Relaxed surfaces of MgZn3O4 (Pmn21)

Miller indices refer to the conventional cell with roughly a = 6.5 Å, b = 5.6 Å, c = 5.2 Å. A slab's termination, or an adsorbate's site, needn't be the most stable one. Unless it was free, the lattice is the bulk crystal's, which may come from another functional.

A (010) slab with H2O added as an adsorbate (2 H, 8 Mg, 33 O and 24 Zn atoms), relaxed in r2SCAN with the first 16 atoms held:
67
Lattice="5.1863 6.4864 0 -5.1863 6.4864 0 0 0 23.6912" pbc="T T F"
O 0.614 1.636 5.948
O 0.617 4.854 5.948
O 0.617 8.122 5.948
O 0.617 11.341 5.947
Zn -2.755 4.87 6.239
Zn 2.431 4.871 6.24
Zn -2.758 8.104 6.238
Zn 2.431 8.104 6.24
Zn -5.163 6.487 6.721
Zn 0.023 6.488 6.721
Mg -0.004 3.246 6.773
Mg -0.004 9.732 6.772
O -1.955 3.245 6.874
O -1.957 6.489 6.889
O 3.23 6.488 6.89
O -1.956 9.73 6.872
O 0.626 3.241 8.692
O -4.537 6.489 8.702
O 0.649 6.493 8.709
O 0.625 9.731 8.689
Zn 2.594 3.243 8.811
Mg -2.573 6.49 8.786
Mg 2.614 6.49 8.79
Zn 2.592 9.729 8.807
Zn 0.034 1.613 9.628
Zn 0.035 4.872 9.615
Zn 0.035 8.11 9.63
Zn 0.033 11.36 9.616
O -1.951 4.87 9.671
O 3.233 4.87 9.678
O -1.952 8.104 9.682
O 3.232 8.108 9.684
O 0.639 1.608 11.519
O 0.642 4.863 11.508
O 0.635 8.137 11.528
O 0.641 11.35 11.503
Zn -2.565 4.861 11.554
Zn 2.628 4.865 11.57
Zn -2.562 8.106 11.571
Zn 2.623 8.12 11.573
Mg 0.048 3.238 12.403
Zn 0.022 6.493 12.377
Mg -0.003 9.762 12.429
Zn -0.007 12.952 12.416
O -1.922 3.256 12.481
O -1.949 6.475 12.495
O 3.206 6.494 12.503
O -1.968 9.727 12.486
O 0.634 3.241 14.318
O -4.555 6.462 14.317
O 0.644 6.464 14.331
O 0.635 9.735 14.301
Mg -2.607 6.498 14.379
Mg 2.617 6.467 14.432
Zn 2.601 9.698 14.396
Zn -2.548 9.743 14.48
Zn -0.149 1.597 14.946
Zn -0.153 8.116 14.916
Zn -0.16 4.85 14.959
O -1.967 8.082 15.232
O 3.216 8.107 15.247
O -1.996 4.868 15.275
O 3.241 4.869 15.261
Zn -0.081 11.335 15.265
H -3.05 4.856 16.372
O 1.218 11.397 16.843
H 1.182 10.698 17.5

A (010) slab with H2O added as an adsorbate (2 H, 8 Mg, 33 O and 24 Zn atoms), relaxed in r2SCAN with the first 16 atoms held:
67
Lattice="5.1863 6.4864 0 -5.1863 6.4864 0 0 0 23.6912" pbc="T T F"
O 0.614 1.636 5.948
O 0.617 4.854 5.948
O 0.617 8.122 5.948
O 0.617 11.341 5.947
Zn -2.755 4.87 6.239
Zn 2.431 4.871 6.24
Zn -2.758 8.104 6.238
Zn 2.431 8.104 6.24
Zn -5.163 6.487 6.721
Zn 0.023 6.488 6.721
Mg -0.004 3.246 6.773
Mg -0.004 9.732 6.772
O -1.955 3.245 6.874
O -1.957 6.489 6.889
O 3.23 6.488 6.89
O -1.956 9.73 6.872
O 0.625 3.242 8.694
O -4.537 6.489 8.7
O 0.648 6.493 8.713
O 0.625 9.729 8.688
Zn -2.595 3.245 8.806
Mg -2.573 6.488 8.785
Mg 2.613 6.49 8.79
Zn -2.593 9.727 8.811
Zn 0.034 1.613 9.628
Zn 0.036 4.872 9.622
Zn 0.035 8.111 9.634
Zn 0.031 11.359 9.613
O -1.95 4.87 9.672
O 3.231 4.87 9.676
O -1.952 8.101 9.683
O 3.231 8.11 9.682
O 0.639 1.603 11.517
O 0.638 4.864 11.519
O 0.633 8.143 11.534
O 0.642 11.347 11.495
Zn -2.566 4.862 11.552
Zn 2.625 4.864 11.568
Zn -2.563 8.096 11.57
Zn 2.621 8.124 11.567
Mg 0.058 3.23 12.41
Zn 0.03 6.499 12.387
Mg -0.012 9.772 12.438
Zn -0.012 12.944 12.418
O -1.913 3.26 12.484
O -1.941 6.467 12.505
O 3.198 6.497 12.493
O -1.977 9.722 12.48
O 0.648 3.231 14.33
O -4.561 6.454 14.294
O 0.634 9.742 14.297
Mg -2.627 6.516 14.372
O 0.662 6.475 14.35
Mg 2.648 6.463 14.431
Zn 2.574 9.642 14.363
Zn -2.514 9.738 14.48
Zn -0.138 8.136 14.941
Zn -0.127 1.575 14.961
Zn -0.061 4.849 14.981
O -1.946 4.855 15.246
O 3.274 4.864 15.247
O -1.956 8.071 15.234
O 3.236 8.106 15.249
Zn -0.045 11.34 15.416
H -2.613 4.855 16.08
O -3.86 4.988 16.749
H 1.203 11.063 17.605

A (010) slab with NH3 added as an adsorbate (3 H, 8 Mg, 1 N, 32 O and 24 Zn atoms), relaxed in r2SCAN with the first 16 atoms held:
68
Lattice="5.1863 6.4864 0 -5.1863 6.4864 0 0 0 23.6912" pbc="T T F"
O 0.614 1.636 5.948
O 0.617 4.854 5.948
O 0.617 8.122 5.948
O 0.617 11.341 5.947
Zn -2.755 4.87 6.239
Zn 2.431 4.871 6.24
Zn -2.758 8.104 6.238
Zn 2.431 8.104 6.24
Zn -5.163 6.487 6.721
Zn 0.023 6.488 6.721
Mg -0.004 3.246 6.773
Mg -0.004 9.732 6.772
O -1.955 3.245 6.874
O -1.957 6.489 6.889
O 3.23 6.488 6.89
O -1.956 9.73 6.872
O 0.626 3.25 8.692
O -4.537 6.481 8.709
O 0.649 6.488 8.702
O 0.626 9.731 8.688
Zn -2.594 3.246 8.807
Zn 2.594 3.246 8.81
Mg -2.572 6.486 8.79
Mg 2.613 6.487 8.788
Zn 0.036 1.617 9.611
Zn 0.033 4.879 9.627
Zn 0.033 8.104 9.619
Zn 0.034 11.35 9.63
O -1.954 4.868 9.684
O 3.234 4.872 9.681
O -1.954 8.106 9.679
O 3.236 8.107 9.674
O 0.642 1.625 11.505
O 0.638 4.884 11.519
O 0.643 8.113 11.505
O 0.635 11.322 11.527
Zn -2.565 4.856 11.573
Zn 2.623 4.869 11.57
Zn -2.557 8.113 11.572
Zn 2.623 8.116 11.557
Mg 0.038 3.251 12.389
Zn -5.169 6.481 12.369
Zn -0.003 6.513 12.421
Mg 0.006 9.698 12.439
O -1.93 3.236 12.488
O -1.976 6.482 12.499
O 3.233 6.498 12.497
O -1.96 9.738 12.486
O 0.641 3.253 14.296
O -4.539 6.5 14.316
O 0.624 6.523 14.331
O 0.626 9.726 14.32
Zn -2.587 3.261 14.421
Mg -2.571 6.505 14.423
Mg 2.577 6.497 14.385
Zn -2.547 9.728 14.471
Zn -0.151 1.638 14.928
Zn -0.161 4.885 14.91
Zn -0.169 11.351 14.909
O -1.973 4.87 15.256
O 3.205 4.904 15.251
O -1.967 8.108 15.253
Zn -0.096 8.132 15.307
O 3.215 8.107 15.273
H 2.024 8.147 16.614
N 1.06 8.154 17.007
H 0.951 7.351 17.615
H 0.951 8.983 17.578

A (010) slab (8 Mg, 32 O and 24 Zn atoms), relaxed in r2SCAN with the first 16 atoms held:
64
Lattice="5.1863 6.4864 0 -5.1863 6.4864 0 0 0 23.6912" pbc="T T F"
O 0.614 1.636 5.948
O 0.617 4.854 5.948
O 0.617 8.122 5.948
O 0.617 11.341 5.947
Zn -2.755 4.87 6.239
Zn 2.431 4.871 6.24
Zn -2.758 8.104 6.238
Zn 2.431 8.104 6.24
Zn -5.163 6.487 6.721
Zn 0.023 6.488 6.721
Mg -0.004 3.246 6.773
Mg -0.004 9.732 6.772
O -1.955 3.245 6.874
O -1.957 6.489 6.889
O 3.23 6.488 6.89
O -1.956 9.73 6.872
O 0.627 3.245 8.69
O -4.537 6.488 8.704
O 0.649 6.488 8.704
O 0.626 9.731 8.69
Zn -2.592 3.245 8.811
Zn 2.595 3.245 8.81
Mg -2.572 6.488 8.789
Mg 2.614 6.488 8.79
Zn 0.033 1.617 9.619
Zn 0.033 4.872 9.619
Zn 0.033 8.104 9.619
Zn 0.034 11.359 9.619
O -1.953 4.87 9.681
O 3.234 4.87 9.68
O -1.953 8.106 9.681
O 3.234 8.106 9.681
O 0.64 1.627 11.512
O 0.641 4.863 11.512
O 0.64 8.114 11.512
O 0.64 11.349 11.512
Zn -2.56 4.861 11.573
Zn 2.627 4.861 11.573
Zn -2.56 8.115 11.573
Zn 2.627 8.115 11.573
Zn 0.001 0.002 12.382
Mg 0.021 3.245 12.403
Zn 0.001 6.488 12.382
Mg 0.02 9.731 12.403
O -1.943 3.245 12.487
O -1.967 6.488 12.503
O 3.22 6.488 12.502
O -1.944 9.731 12.488
O 0.637 3.246 14.304
O -4.549 6.489 14.32
O 0.637 6.489 14.32
O 0.637 9.732 14.303
Mg -2.596 6.489 14.42
Mg 2.589 6.488 14.419
Zn -2.57 3.247 14.469
Zn -2.57 9.732 14.47
Zn -0.164 1.629 14.954
Zn -0.163 4.863 14.954
Zn -0.162 8.116 14.954
Zn -0.163 11.349 14.954
O -1.977 4.88 15.245
O 3.209 4.879 15.244
O -1.976 8.098 15.244
O 3.208 8.098 15.243
